Relaxed structures from a DFT study of atomic Mo adsorbed on Mo(321) precovered with 5.4 F per nm²

They can include metastable forms and reference structures, such as a clean host or a free molecule. Learned potentials proposed many of the starting structures, and made any amorphous part.

A slab (F6Mo67), relaxed in rev-vdW-DF2 with the first 30 atoms held:
73
Lattice="9.9571 0 0 -1.9914 11.1768 0 0 0 22.5" pbc="T T F"
Mo 0 0 6
Mo 7.966 1.863 6
Mo 5.974 3.726 6
Mo 3.983 5.588 6
Mo 1.991 7.451 6
Mo 0 9.314 6
Mo 2.987 0.532 6.841
Mo 0.996 2.395 6.841
Mo 8.961 4.258 6.841
Mo 6.97 6.121 6.841
Mo 4.978 7.983 6.841
Mo 2.987 9.846 6.841
Mo 5.974 1.065 7.683
Mo 3.983 2.927 7.683
Mo 1.991 4.79 7.683
Mo 0 6.653 7.683
Mo 7.966 8.516 7.683
Mo 5.974 10.379 7.683
Mo 8.961 1.597 8.525
Mo 6.97 3.46 8.525
Mo 4.978 5.322 8.525
Mo 2.987 7.185 8.525
Mo 0.996 9.048 8.525
Mo -0.996 10.911 8.525
Mo 3.983 0.266 9.366
Mo 1.991 2.129 9.366
Mo 0 3.992 9.366
Mo 7.966 5.854 9.366
Mo 5.974 7.717 9.366
Mo 3.983 9.58 9.366
Mo 6.977 0.803 10.237
Mo 4.993 2.674 10.219
Mo 3.002 4.536 10.225
Mo 1.014 6.393 10.224
Mo -0.976 8.257 10.215
Mo 6.968 10.114 10.18
Mo 0.04 10.639 11.046
Mo 0.028 1.314 11.059
Mo 8.008 3.175 11.063
Mo 6.008 5.037 11.069
Mo 4.024 6.899 11.071
Mo 2.037 8.772 11.076
Mo 4.992 0.027 11.863
Mo 2.992 1.881 11.875
Mo 0.989 3.739 11.878
Mo -0.997 5.604 11.883
Mo 6.98 7.454 11.884
Mo 4.99 9.328 11.889
Mo 7.942 9.842 12.719
Mo 7.924 0.518 12.771
Mo 5.937 2.372 12.771
Mo 3.947 4.208 12.766
Mo 1.965 6.071 12.773
Mo -0.001 7.934 12.804
Mo 6.961 4.835 13.441
Mo 1 1.12 13.519
Mo 8.967 2.994 13.455
Mo 4.996 6.716 13.48
Mo 3.009 8.549 13.453
Mo 1.011 10.427 13.503
Mo 4.007 1.587 14.377
Mo 1.991 3.421 14.384
Mo -0.017 5.284 14.387
Mo 8.028 7.221 14.376
Mo 5.917 9.014 14.362
Mo 3.976 10.894 14.362
Mo -1.021 9.852 14.879
F 5.189 0.838 15.914
F 3.167 2.681 15.927
F 1.12 4.492 15.93
F 5.091 10.065 15.929
F -0.932 6.283 15.955
F 7.38 8.505 15.967

A slab (F6Mo67), relaxed in rev-vdW-DF2 with the first 30 atoms held:
73
Lattice="9.9571 0 0 -1.9914 11.1768 0 0 0 22.5" pbc="T T F"
Mo 0 0 6
Mo 7.966 1.863 6
Mo 5.974 3.726 6
Mo 3.983 5.588 6
Mo 1.991 7.451 6
Mo 0 9.314 6
Mo 2.987 0.532 6.841
Mo 0.996 2.395 6.841
Mo 8.961 4.258 6.841
Mo 6.97 6.121 6.841
Mo 4.978 7.983 6.841
Mo 2.987 9.846 6.841
Mo 5.974 1.065 7.683
Mo 3.983 2.927 7.683
Mo 1.991 4.79 7.683
Mo 0 6.653 7.683
Mo 7.966 8.516 7.683
Mo 5.974 10.379 7.683
Mo 8.961 1.597 8.525
Mo 6.97 3.46 8.525
Mo 4.978 5.322 8.525
Mo 2.987 7.185 8.525
Mo 0.996 9.048 8.525
Mo -0.996 10.911 8.525
Mo 3.983 0.266 9.366
Mo 1.991 2.129 9.366
Mo 0 3.992 9.366
Mo 7.966 5.854 9.366
Mo 5.974 7.717 9.366
Mo 3.983 9.58 9.366
Mo 6.973 0.798 10.169
Mo 4.986 2.665 10.238
Mo 3.002 4.535 10.222
Mo 1.013 6.392 10.227
Mo -0.975 8.252 10.22
Mo 6.994 10.12 10.209
Mo 0.037 1.33 11.054
Mo 8.001 3.178 11.056
Mo 6.022 5.041 11.059
Mo 4.018 6.894 11.071
Mo 2.036 8.755 11.07
Mo 0.05 10.633 11.075
Mo 4.998 0.007 11.898
Mo 3 1.885 11.869
Mo 0.99 3.732 11.897
Mo -0.99 5.596 11.882
Mo 6.974 7.471 11.887
Mo 5.006 9.313 11.872
Mo 7.943 0.539 12.687
Mo 5.928 2.393 12.741
Mo 3.944 4.247 12.781
Mo 1.954 6.071 12.775
Mo -0.016 7.929 12.781
Mo 7.993 9.78 12.785
Mo 6.979 4.869 13.447
Mo 4.957 6.679 13.428
Mo 1.007 1.071 13.489
Mo 3.013 8.573 13.475
Mo 1.019 10.409 13.463
Mo 8.952 3.021 13.565
Mo 4.019 10.878 14.294
Mo 3.978 1.571 14.351
Mo 2.028 3.428 14.378
Mo 0.009 5.307 14.4
Mo 7.968 7.124 14.383
Mo 6.062 9.17 14.372
Mo 8.88 0.486 14.896
F 8.587 2.304 15.723
F 5.226 0.772 15.867
F 3.189 2.648 15.926
F 1.177 4.523 15.922
F 6.931 8.119 15.93
F -0.864 6.371 15.956

A slab (F6Mo67), relaxed in rev-vdW-DF2 with the first 30 atoms held:
73
Lattice="9.9571 0 0 -1.9914 11.1768 0 0 0 22.5" pbc="T T F"
Mo 0 0 6
Mo 7.966 1.863 6
Mo 5.974 3.726 6
Mo 3.983 5.588 6
Mo 1.991 7.451 6
Mo 0 9.314 6
Mo 2.987 0.532 6.841
Mo 0.996 2.395 6.841
Mo 8.961 4.258 6.841
Mo 6.97 6.121 6.841
Mo 4.978 7.983 6.841
Mo 2.987 9.846 6.841
Mo 5.974 1.065 7.683
Mo 3.983 2.927 7.683
Mo 1.991 4.79 7.683
Mo 0 6.653 7.683
Mo 7.966 8.516 7.683
Mo 5.974 10.379 7.683
Mo 8.961 1.597 8.525
Mo 6.97 3.46 8.525
Mo 4.978 5.322 8.525
Mo 2.987 7.185 8.525
Mo 0.996 9.048 8.525
Mo -0.996 10.911 8.525
Mo 3.983 0.266 9.366
Mo 1.991 2.129 9.366
Mo 0 3.992 9.366
Mo 7.966 5.854 9.366
Mo 5.974 7.717 9.366
Mo 3.983 9.58 9.366
Mo 6.986 0.813 10.228
Mo 4.996 2.667 10.22
Mo 3.015 4.528 10.217
Mo 0.999 6.383 10.181
Mo -0.988 8.25 10.229
Mo 6.986 10.123 10.216
Mo 4.022 6.903 11.048
Mo 0.044 10.626 11.041
Mo 0.032 1.31 11.081
Mo 8.005 3.181 11.073
Mo 6.022 5.044 11.078
Mo 2.029 8.768 11.05
Mo 4.973 0.011 11.864
Mo 2.974 1.882 11.915
Mo 1.02 3.729 11.919
Mo -0.987 5.601 11.899
Mo 6.974 7.473 11.875
Mo 4.981 9.329 11.878
Mo 7.914 0.481 12.748
Mo 1.977 6.142 12.708
Mo -0.043 7.974 12.747
Mo 5.958 2.339 12.784
Mo 4.024 4.212 12.791
Mo 7.937 9.844 12.763
Mo 0.992 1.013 13.446
Mo 1.01 10.439 13.446
Mo 8.965 3.014 13.519
Mo 7.006 4.829 13.466
Mo 4.971 6.689 13.502
Mo 3.006 8.591 13.481
Mo -0.003 5.387 14.304
Mo 4.012 1.524 14.372
Mo 2.101 3.665 14.413
Mo 7.935 7.189 14.366
Mo 5.992 9.02 14.379
Mo 3.972 10.865 14.391
Mo 2.9 5.912 14.931
F 0.351 2.165 15.113
F 3.017 2.517 15.908
F -0.767 6.425 15.902
F 7.154 8.27 15.938
F 5.158 10.125 15.925
F 5.11 0.744 15.958
